Relaxed structures: Fm-3m LaS(100) on Fm-3m Cu(110)

6 cells of LaS(100) on 11 of Cu(110), with [011] along [3-3-2]; the film is strained by +0.9% and −4.9% in the plane and +0.7% along its normal. The learned potential PET-MAD placed the film on the substrate, for up to three pairs of terminations. DFT then relaxed up to 6 Å on each side of the interface, with the rest of the substrate held and the rest of the film rigid, and the same atoms of each slab alone.

The interface (110 Cu, 24 La and 24 S atoms), relaxed in r2SCAN+rVV10:
158
Lattice="-7.5718 -3.5694 0 5.0479 -10.7081 0 0 0 35.84" pbc="T T F"
Cu -1.258 -12.495 6.613
Cu -3.782 -8.925 6.613
Cu -1.258 -8.925 6.613
Cu 1.266 -8.925 6.613
Cu 3.789 -8.925 6.613
Cu -6.306 -5.356 6.613
Cu -3.782 -5.356 6.613
Cu -1.258 -5.356 6.613
Cu 1.266 -5.356 6.613
Cu -3.782 -1.787 6.613
Cu -1.258 -1.787 6.613
Cu -2.52 -10.71 7.748
Cu 0.004 -10.71 7.748
Cu 2.528 -10.71 7.748
Cu -5.044 -7.141 7.748
Cu -2.52 -7.141 7.748
Cu 0.004 -7.141 7.748
Cu 2.528 -7.141 7.748
Cu -7.568 -3.571 7.748
Cu -5.044 -3.571 7.748
Cu -2.52 -3.571 7.748
Cu 0.004 -3.571 7.748
Cu -1.257 -12.493 9.046
Cu -3.781 -8.923 9.046
Cu -1.257 -8.923 9.046
Cu 1.267 -8.923 9.046
Cu 3.791 -8.923 9.046
Cu -6.305 -5.354 9.046
Cu -3.781 -5.354 9.046
Cu -1.257 -5.354 9.046
Cu 1.267 -5.354 9.046
Cu -3.781 -1.784 9.046
Cu -1.257 -1.784 9.046
Cu -2.523 -10.708 10.281
Cu 0.001 -10.708 10.281
Cu 2.525 -10.708 10.281
Cu -5.046 -7.139 10.281
Cu -2.523 -7.139 10.281
Cu 0.001 -7.139 10.281
Cu 2.525 -7.139 10.281
Cu -7.57 -3.57 10.281
Cu -5.046 -3.57 10.281
Cu -2.523 -3.57 10.281
Cu 0.001 -3.57 10.281
Cu -1.262 -12.493 11.519
Cu -3.786 -8.924 11.519
Cu -1.262 -8.924 11.519
Cu 1.262 -8.924 11.519
Cu 3.786 -8.924 11.519
Cu -6.31 -5.354 11.519
Cu -3.786 -5.354 11.519
Cu -1.262 -5.354 11.519
Cu 1.262 -5.354 11.519
Cu -3.786 -1.785 11.519
Cu -1.262 -1.785 11.519
Cu -2.521 -10.704 12.77
Cu 0.001 -10.702 12.801
Cu 2.516 -10.708 12.764
Cu -5.051 -7.137 12.772
Cu -2.523 -7.137 12.775
Cu -0.008 -7.142 12.8
Cu 2.522 -7.141 12.75
Cu -7.568 -3.571 12.759
Cu -5.042 -3.569 12.768
Cu -2.527 -3.57 12.813
Cu -0.008 -3.57 12.755
Cu -1.252 -12.48 14.045
Cu -3.787 -8.92 14.029
Cu 3.789 -8.922 14.014
Cu -6.307 -5.354 14.028
Cu 1.248 -5.36 14.031
Cu -1.273 -1.778 14.045
Cu -1.264 -8.933 14.072
Cu 1.249 -8.913 14.055
Cu -3.784 -5.359 14.066
Cu -1.274 -5.357 14.064
Cu -3.789 -1.787 14.065
Cu -2.513 -14.267 15.239
Cu 2.508 -10.697 15.23
Cu 2.509 -7.128 15.199
Cu -5.043 -3.57 15.242
Cu -0.014 -3.565 15.193
Cu -2.516 -10.723 15.262
Cu 0.021 -10.697 15.347
Cu -5.047 -7.162 15.276
Cu -2.521 -7.149 15.27
Cu -0.045 -7.135 15.342
Cu -2.536 -3.556 15.37
Cu 3.765 -8.929 16.508
Cu -6.289 -5.377 16.538
Cu -1.193 -12.477 16.604
Cu -3.753 -8.965 16.552
Cu 1.214 -8.854 16.615
Cu -3.766 -5.382 16.636
Cu 1.203 -5.378 16.566
Cu -1.314 -5.319 16.634
Cu -1.276 -1.742 16.592
Cu 1.274 -12.472 16.65
Cu -1.256 -8.969 16.665
Cu 2.52 -10.627 17.638
Cu 2.535 -7.104 17.603
Cu -5.017 -3.642 17.646
Cu -0.014 -3.522 17.569
Cu -2.476 -14.246 17.658
Cu -2.545 -10.844 17.732
Cu -5.072 -7.234 17.73
Cu -2.553 -7.198 17.689
Cu 0.039 -10.656 17.923
Cu -0.076 -7.078 17.907
Cu -2.516 -3.482 17.986
La -0.279 -12.962 20.049
La -3.639 -5.795 20.038
La -1.958 -9.341 20.06
La 3.579 -11.245 20.18
La 1.928 -7.687 20.204
La 0.212 -4.083 20.191
S 0.786 -10.318 20.346
S -0.816 -6.737 20.329
S -2.549 -3.175 20.389
S -2.947 -12.092 20.512
S -4.665 -8.499 20.501
S -6.335 -4.952 20.542
S -0.225 -12.971 23.182
S 3.551 -11.185 23.217
S -1.912 -9.395 23.177
S 1.873 -7.619 23.225
S -3.587 -5.832 23.171
S 0.188 -4.046 23.226
La 0.811 -10.298 23.315
La -0.856 -6.729 23.313
La -2.546 -3.161 23.328
La -2.958 -12.072 23.357
La -4.644 -8.504 23.355
La -6.324 -4.936 23.369
La -0.228 -12.971 26.228
S -2.965 -12.077 26.223
La 3.558 -11.187 26.228
S 0.821 -10.293 26.223
La -1.911 -9.402 26.228
S -4.648 -8.508 26.223
La 1.875 -7.617 26.228
S -0.862 -6.723 26.223
La -3.594 -5.832 26.228
S -6.331 -4.939 26.223
La 0.192 -4.048 26.228
S -2.545 -3.154 26.223
La -2.965 -12.08 29.05
La 0.821 -10.296 29.05
La -4.647 -8.511 29.05
La -0.861 -6.726 29.05
La -6.33 -4.941 29.05
La -2.544 -3.157 29.05
S -0.231 -12.972 29.307
S 3.555 -11.187 29.307
S -1.914 -9.402 29.307
S 1.872 -7.618 29.307
S -3.596 -5.833 29.307
S 0.19 -4.048 29.307

The strained slab of Fm-3m LaS(100) alone (24 La and 24 S atoms), relaxed in r2SCAN+rVV10:
48
Lattice="-7.5718 -3.5694 0 5.0479 -10.7081 0 0 0 22.4" pbc="T T F"
S -2.963 -12.07 6.674
S 0.823 -10.286 6.673
S -4.646 -8.501 6.674
S -0.86 -6.716 6.673
S -6.329 -4.932 6.674
S -2.542 -3.147 6.673
La -0.229 -12.963 6.938
La 3.557 -11.178 6.938
La -1.912 -9.393 6.938
La 1.874 -7.609 6.938
La -3.594 -5.824 6.938
La 0.191 -4.039 6.938
La -2.964 -12.071 9.729
La 0.822 -10.286 9.728
La -4.646 -8.501 9.728
La -0.861 -6.716 9.728
La -6.329 -4.932 9.728
La -2.543 -3.147 9.728
S -0.229 -12.963 9.757
S 3.557 -11.179 9.757
S -1.911 -9.394 9.757
S 1.874 -7.609 9.757
S -3.594 -5.824 9.757
S 0.192 -4.04 9.757
La -0.227 -12.965 12.666
S -2.964 -12.071 12.661
La 3.558 -11.18 12.666
S 0.822 -10.286 12.661
La -1.91 -9.395 12.666
S -4.647 -8.501 12.661
La 1.876 -7.611 12.666
S -0.861 -6.717 12.661
La -3.593 -5.826 12.666
S -6.33 -4.932 12.661
La 0.193 -4.041 12.666
S -2.544 -3.147 12.661
La -2.964 -12.073 15.489
La 0.822 -10.289 15.489
La -4.646 -8.504 15.489
La -0.86 -6.719 15.489
La -6.329 -4.935 15.489
La -2.543 -3.15 15.489
S -0.23 -12.965 15.746
S 3.556 -11.18 15.746
S -1.913 -9.396 15.746
S 1.873 -7.611 15.746
S -3.595 -5.826 15.746
S 0.191 -4.042 15.746
